Relaxed surfaces of Pt3Ge2 (Cmcm)

Miller indices refer to the conventional cell with roughly a = 3.5 Å, b = 12.2 Å, c = 7.6 Å. A slab's termination, or an adsorbate's site, needn't be the most stable one. Unless it was free, the lattice is the bulk crystal's, which may come from another functional.

A (130) slab (12 Ge and 18 Pt atoms), relaxed in r2SCAN:
30
Lattice="7.6058 0 0 0 8.04 0 0 0 21.6077" pbc="T T F"
Ge 1.901 7.944 7.683
Ge 5.704 0.871 8.011
Pt 0.515 1.912 8.046
Pt 3.288 1.912 8.046
Ge 0.218 4.395 8.237
Ge 3.585 4.395 8.237
Pt 4.146 7.056 8.225
Pt 7.262 7.056 8.225
Pt 5.704 3.232 8.299
Pt 1.901 5.907 9.326
Pt 5.704 5.454 9.945
Ge 1.901 2.163 10.172
Pt 4.262 1.377 10.782
Pt 7.147 1.377 10.782
Pt 0.459 4.121 10.826
Pt 3.344 4.121 10.826
Ge 0 6.769 10.804
Ge 3.803 6.769 10.804
Ge 5.704 3.335 11.436
Pt 1.901 0.044 11.662
Pt 5.704 7.631 12.282
Pt 1.901 2.266 13.309
Ge 4.02 1.102 13.371
Ge 7.388 1.102 13.371
Pt 0.343 6.482 13.383
Pt 3.46 6.482 13.383
Pt 4.318 3.586 13.561
Pt 7.091 3.586 13.561
Ge 1.901 4.627 13.596
Ge 5.704 5.593 13.925

A (130) slab with CO added as an adsorbate (1 C, 12 Ge, 1 O and 18 Pt atoms), relaxed in r2SCAN with the first 18 atoms held:
32
Lattice="7.6058 0 0 0 8.04 0 0 0 21.6077" pbc="T T F"
Ge 1.901 7.944 6.433
Ge 5.704 0.871 6.761
Pt 0.515 1.912 6.796
Pt 3.288 1.912 6.796
Pt 5.704 3.232 7.049
Ge 0.218 4.395 6.987
Ge 3.585 4.395 6.987
Pt 4.146 7.056 6.975
Pt 7.262 7.056 6.975
Pt 1.901 5.907 8.076
Pt 5.704 5.454 8.695
Ge 1.901 2.163 8.922
Pt 4.262 1.377 9.532
Pt 7.147 1.377 9.532
Pt 0.459 4.121 9.576
Pt 3.344 4.121 9.576
Ge 0 6.769 9.554
Ge 3.803 6.769 9.554
Ge 5.704 3.334 10.091
Pt 1.901 0.1 10.458
Pt 5.704 7.693 11.126
Ge 1.901 4.447 11.853
Ge 3.824 0.982 12.014
Ge 7.584 0.982 12.014
Pt 0.388 6.376 12.054
Pt 3.415 6.376 12.054
Pt 4.331 3.52 12.37
Pt 7.077 3.52 12.37
Pt 1.901 2.21 12.727
Ge 5.704 5.692 12.662
C 5.704 2.868 13.715
O 5.704 2.428 14.793

A (130) slab with CO added as an adsorbate (1 C, 12 Ge, 1 O and 18 Pt atoms), relaxed in r2SCAN with the first 18 atoms held:
32
Lattice="7.6058 0 0 0 8.04 0 0 0 21.6077" pbc="T T F"
Ge 1.901 7.944 6.433
Ge 5.704 0.871 6.761
Pt 0.515 1.912 6.796
Pt 3.288 1.912 6.796
Pt 5.704 3.232 7.049
Ge 0.218 4.395 6.987
Ge 3.585 4.395 6.987
Pt 4.146 7.056 6.975
Pt 7.262 7.056 6.975
Pt 1.901 5.907 8.076
Pt 5.704 5.454 8.695
Ge 1.901 2.163 8.922
Pt 4.262 1.377 9.532
Pt 7.147 1.377 9.532
Pt 0.459 4.121 9.576
Pt 3.344 4.121 9.576
Ge 0 6.769 9.554
Ge 3.803 6.769 9.554
Pt 1.902 0.022 10.34
Ge 5.731 3.362 10.256
Pt 5.69 7.68 11.05
Pt 1.911 2.412 11.662
Ge 7.522 1.055 12.072
Ge 3.975 1.176 12.14
Pt 0.33 6.533 12.148
Ge 1.927 4.732 12.203
Pt 3.44 6.614 12.19
Pt 4.314 3.699 12.317
Pt 7.096 3.586 12.636
Ge 5.669 5.705 12.685
C 7.276 3.291 14.502
O 7.286 3.056 15.62

A (130) slab (12 Ge and 18 Pt atoms), relaxed in r2SCAN with the first 18 atoms held:
30
Lattice="7.6058 0 0 0 8.04 0 0 0 21.6077" pbc="T T F"
Ge 1.901 7.944 6.433
Ge 5.704 0.871 6.761
Pt 0.515 1.912 6.796
Pt 3.288 1.912 6.796
Pt 5.704 3.232 7.049
Ge 0.218 4.395 6.987
Ge 3.585 4.395 6.987
Pt 4.146 7.056 6.975
Pt 7.262 7.056 6.975
Pt 1.901 5.907 8.076
Pt 5.704 5.454 8.695
Ge 1.901 2.163 8.922
Pt 4.262 1.377 9.532
Pt 7.147 1.377 9.532
Pt 0.459 4.121 9.576
Pt 3.344 4.121 9.576
Ge 0 6.769 9.554
Ge 3.803 6.769 9.554
Ge 5.704 3.338 10.177
Pt 1.901 0.064 10.458
Pt 5.704 7.619 11.043
Ge 4.028 1.102 12.103
Ge 7.38 1.102 12.103
Pt 0.364 6.447 12.102
Pt 3.439 6.447 12.102
Pt 1.901 2.199 12.279
Pt 4.312 3.575 12.3
Pt 7.096 3.575 12.3
Ge 1.901 4.573 12.361
Ge 5.704 5.582 12.656

A (130) slab (12 Ge and 18 Pt atoms), relaxed in HSE06+D4 with the first 18 atoms held:
30
Lattice="7.6058 0 0 0 8.04 0 0 0 21.6077" pbc="T T F"
Ge 1.901 7.944 6.433
Ge 5.704 0.871 6.761
Pt 0.515 1.912 6.796
Pt 3.288 1.912 6.796
Pt 5.704 3.232 7.049
Ge 0.218 4.395 6.987
Ge 3.585 4.395 6.987
Pt 4.146 7.056 6.975
Pt 7.262 7.056 6.975
Pt 1.901 5.907 8.076
Pt 5.704 5.454 8.695
Ge 1.901 2.163 8.922
Pt 4.262 1.377 9.532
Pt 7.147 1.377 9.532
Pt 0.459 4.121 9.576
Pt 3.344 4.121 9.576
Ge 0 6.769 9.554
Ge 3.803 6.769 9.554
Ge 5.704 3.329 10.135
Pt 1.901 0 10.283
Pt 5.704 7.627 10.989
Pt 1.901 2.308 11.67
Ge 1.901 4.665 12.015
Ge 4.008 1.118 12.07
Ge 7.4 1.118 12.07
Pt 0.356 6.526 12.093
Pt 3.447 6.526 12.093
Pt 4.311 3.61 12.251
Pt 7.098 3.61 12.251
Ge 5.704 5.601 12.556

A (130) slab with CO added as an adsorbate (1 C, 12 Ge, 1 O and 18 Pt atoms), relaxed in HSE06+D4 with the first 18 atoms held:
32
Lattice="7.6058 0 0 0 8.04 0 0 0 21.6077" pbc="T T F"
Ge 1.901 7.944 6.433
Ge 5.704 0.871 6.761
Pt 0.515 1.912 6.796
Pt 3.288 1.912 6.796
Pt 5.704 3.232 7.049
Ge 0.218 4.395 6.987
Ge 3.585 4.395 6.987
Pt 4.146 7.056 6.975
Pt 7.262 7.056 6.975
Pt 1.901 5.907 8.076
Pt 5.704 5.454 8.695
Ge 1.901 2.163 8.922
Pt 4.262 1.377 9.532
Pt 7.147 1.377 9.532
Pt 0.459 4.121 9.576
Pt 3.344 4.121 9.576
Ge 0 6.769 9.554
Ge 3.803 6.769 9.554
Ge 5.704 3.316 9.978
Pt 1.901 0.074 10.381
Pt 5.704 7.621 11.031
Ge 1.901 4.382 11.811
Ge 3.834 0.905 11.951
Ge 7.574 0.905 11.951
Pt 0.388 6.316 12.004
Pt 3.415 6.316 12.004
Pt 4.336 3.43 12.277
Pt 7.073 3.43 12.277
Ge 5.704 5.575 12.462
Pt 1.901 2.121 12.621
C 5.704 2.758 13.608
O 5.704 2.319 14.678
